Relaxed structures: Fm-3m PrH2(111) on P-3m1 MgBr2(0001)

7 cells of PrH2(111) on 7 of MgBr2(0001), with [1-32] along [5-4-10]; the film is strained by −2.4% and −2.4% in the plane and +1.3% along its normal. The learned potential PET-MAD placed the film on the substrate, for up to three pairs of terminations. DFT then relaxed up to 6 Å on each side of the interface, with the rest of the substrate held and the rest of the film rigid, and the same atoms of each slab alone.

The interface (42 Br, 56 H, 21 Mg and 28 Pr atoms), relaxed in r2SCAN+rVV10:
147
Lattice="-1.9118 9.9341 0 -7.6472 -6.6227 0 0 0 43.2" pbc="T T F"
Br -7.645 -2.206 6.748
Br -3.822 -2.206 6.748
Br -5.733 1.105 6.748
Br -1.91 1.105 6.748
Br -7.645 4.416 6.748
Br -3.822 4.416 6.748
Br -1.91 7.728 6.748
Mg -5.735 -3.309 8.251
Mg -7.647 0.002 8.251
Mg -3.823 0.002 8.251
Mg 0 0.002 8.251
Mg -5.735 3.314 8.251
Mg -1.912 3.314 8.251
Mg -3.823 6.625 8.251
Br -7.645 -4.414 9.746
Br -5.733 -1.102 9.746
Br -1.909 -1.103 9.746
Br -7.645 2.209 9.746
Br -3.821 2.209 9.746
Br -5.733 5.52 9.746
Br -1.909 5.52 9.746
Br -7.647 -2.208 13.005
Br -3.824 -2.208 13.005
Br -5.735 1.104 13.005
Br -1.912 1.104 13.005
Br -7.647 4.415 13.005
Br -3.824 4.415 13.005
Br -1.912 7.727 13.005
Mg -5.735 -3.311 14.503
Mg -7.647 0 14.503
Mg -3.824 0 14.503
Mg 0 0 14.503
Mg -5.735 3.311 14.503
Mg -1.912 3.311 14.503
Mg -3.824 6.623 14.503
Br -7.647 -4.415 16
Br -5.735 -1.104 16
Br -1.912 -1.104 16
Br -7.647 2.208 16
Br -3.824 2.208 16
Br -5.735 5.519 16
Br -1.912 5.519 16
Br -7.662 -2.215 19.124
Br -3.834 -2.207 19.115
Br -5.741 1.125 19.104
Br -1.897 1.102 19.12
Br -7.656 4.429 19.127
Br -3.829 4.43 19.135
Br -1.905 7.74 19.131
Mg -7.645 -6.616 20.635
Mg -5.748 -3.307 20.62
Mg -7.655 0.015 20.603
Mg -3.827 0.006 20.576
Mg -5.738 3.327 20.613
Mg -1.908 3.315 20.627
Mg -3.831 6.628 20.625
Br -7.661 -4.43 22.141
Br -5.769 -1.076 22.073
Br -1.92 -1.129 22.102
Br -7.614 2.241 22.122
Br -3.806 2.203 22.087
Br -5.76 5.546 22.129
Br -1.916 5.532 22.123
H -8.225 0.875 24.817
H -1.106 3.768 24.797
H -7.651 4.691 24.785
H -4.078 6.126 24.794
H -5.159 -1.465 24.911
H -1.651 0.015 24.86
H -4.683 2.34 24.893
Pr -7.919 -4.898 25.724
Pr -4.36 -3.519 25.729
Pr -7.368 -1.141 25.747
Pr -6.858 2.634 25.721
Pr -3.285 4.069 25.745
Pr -2.748 7.869 25.737
Pr -3.833 0.295 25.768
H -6.537 -3.187 26.495
H -3.016 -1.771 26.5
H -6.025 0.599 26.504
H -2.455 2.032 26.501
H -9.036 2.977 26.491
H -5.476 4.357 26.491
H -1.919 5.811 26.489
H -7.932 -4.915 28.025
H -4.383 -3.504 28.023
H -7.387 -1.135 28.032
H -3.837 0.286 28.045
H -6.846 2.65 28.02
H -3.291 4.069 28.026
H -2.746 7.858 28.023
Pr -6.569 -3.183 28.896
Pr -3.023 -1.77 28.9
Pr -6.028 0.605 28.901
Pr -2.468 2.021 28.901
Pr -9.031 2.97 28.893
Pr -5.479 4.38 28.894
Pr -1.93 5.807 28.894
H -5.205 -1.445 29.755
H -1.655 -0.029 29.753
H -8.212 0.92 29.753
H -4.655 2.337 29.755
H -1.105 3.762 29.753
H -7.661 4.703 29.752
H -4.112 6.117 29.754
H -6.556 -3.196 31.231
H -3.006 -1.777 31.231
H -6.01 0.589 31.231
H -2.459 2.008 31.231
H -9.014 2.954 31.231
H -5.464 4.373 31.231
H -1.913 5.792 31.231
Pr -5.19 -1.459 32.144
Pr -1.64 -0.039 32.144
Pr -8.194 0.907 32.144
Pr -4.644 2.326 32.144
Pr -1.093 3.745 32.144
Pr -7.648 4.691 32.144
Pr -4.098 6.11 32.144
H -7.924 -4.929 33.082
H -4.373 -3.51 33.082
H -7.378 -1.145 33.082
H -3.827 0.274 33.082
H -6.831 2.64 33.082
H -3.281 4.059 33.082
H -2.735 7.843 33.082
H -5.191 -1.467 34.57
H -1.641 -0.048 34.57
H -8.196 0.898 34.57
H -4.645 2.317 34.57
H -1.095 3.736 34.57
H -7.65 4.682 34.57
H -4.099 6.101 34.57
Pr -7.922 -4.93 35.41
Pr -4.372 -3.511 35.41
Pr -7.376 -1.146 35.41
Pr -3.825 0.273 35.41
Pr -6.83 2.638 35.41
Pr -3.279 4.058 35.41
Pr -2.733 7.842 35.41
H -6.558 -3.198 36.421
H -3.007 -1.779 36.421
H -6.012 0.586 36.421
H -2.461 2.005 36.421
H -9.016 2.951 36.421
H -5.466 4.37 36.421
H -1.915 5.79 36.421

The strained slab of Fm-3m PrH2(111) alone (56 H and 28 Pr atoms), relaxed in r2SCAN+rVV10:
84
Lattice="-1.9118 9.9341 0 -7.6472 -6.6227 0 0 0 25.6" pbc="T T F"
H -5.203 -1.434 7.047
H -1.653 -0.015 7.047
H -8.207 0.931 7.047
H -4.657 2.35 7.047
H -1.106 3.769 7.047
H -7.661 4.715 7.047
H -4.111 6.135 7.047
Pr -7.934 -4.903 8.039
Pr -4.384 -3.484 8.039
Pr -7.388 -1.119 8.039
Pr -3.837 0.3 8.039
Pr -6.842 2.666 8.039
Pr -3.291 4.085 8.039
Pr -2.745 7.869 8.039
H -6.569 -3.17 8.793
H -3.018 -1.751 8.793
H -6.022 0.614 8.793
H -2.472 2.033 8.793
H -9.027 2.979 8.793
H -5.476 4.398 8.793
H -1.926 5.817 8.793
H -7.939 -4.904 10.332
H -4.389 -3.485 10.332
H -7.393 -1.12 10.332
H -3.843 0.299 10.332
H -6.847 2.664 10.332
H -3.296 4.084 10.332
H -2.75 7.868 10.332
Pr -6.576 -3.169 11.206
Pr -3.025 -1.75 11.206
Pr -6.03 0.615 11.206
Pr -2.479 2.034 11.206
Pr -9.034 2.98 11.206
Pr -5.483 4.399 11.206
Pr -1.933 5.819 11.206
H -5.209 -1.432 12.069
H -1.659 -0.013 12.069
H -8.213 0.933 12.069
H -4.663 2.353 12.069
H -1.112 3.772 12.069
H -7.667 4.718 12.069
H -4.117 6.137 12.069
H -6.563 -3.179 13.553
H -3.013 -1.76 13.553
H -6.017 0.605 13.553
H -2.466 2.024 13.553
H -9.021 2.97 13.553
H -5.471 4.389 13.553
H -1.92 5.809 13.553
Pr -5.197 -1.442 14.466
Pr -1.646 -0.023 14.466
Pr -8.201 0.923 14.466
Pr -4.651 2.342 14.466
Pr -1.1 3.761 14.466
Pr -7.655 4.707 14.466
Pr -4.105 6.126 14.466
H -7.931 -4.913 15.404
H -4.38 -3.494 15.404
H -7.384 -1.128 15.404
H -3.834 0.291 15.404
H -6.838 2.656 15.404
H -3.288 4.075 15.404
H -2.741 7.86 15.404
H -5.198 -1.451 16.891
H -1.648 -0.032 16.891
H -8.202 0.914 16.891
H -4.652 2.333 16.891
H -1.101 3.752 16.891
H -7.656 4.699 16.891
H -4.106 6.118 16.891
Pr -7.929 -4.914 17.732
Pr -4.378 -3.495 17.732
Pr -7.383 -1.13 17.732
Pr -3.832 0.289 17.732
Pr -6.837 2.655 17.732
Pr -3.286 4.074 17.732
Pr -2.74 7.858 17.732
H -6.565 -3.182 18.743
H -3.014 -1.763 18.743
H -6.018 0.602 18.743
H -2.468 2.021 18.743
H -9.023 2.968 18.743
H -5.472 4.387 18.743
H -1.922 5.806 18.743
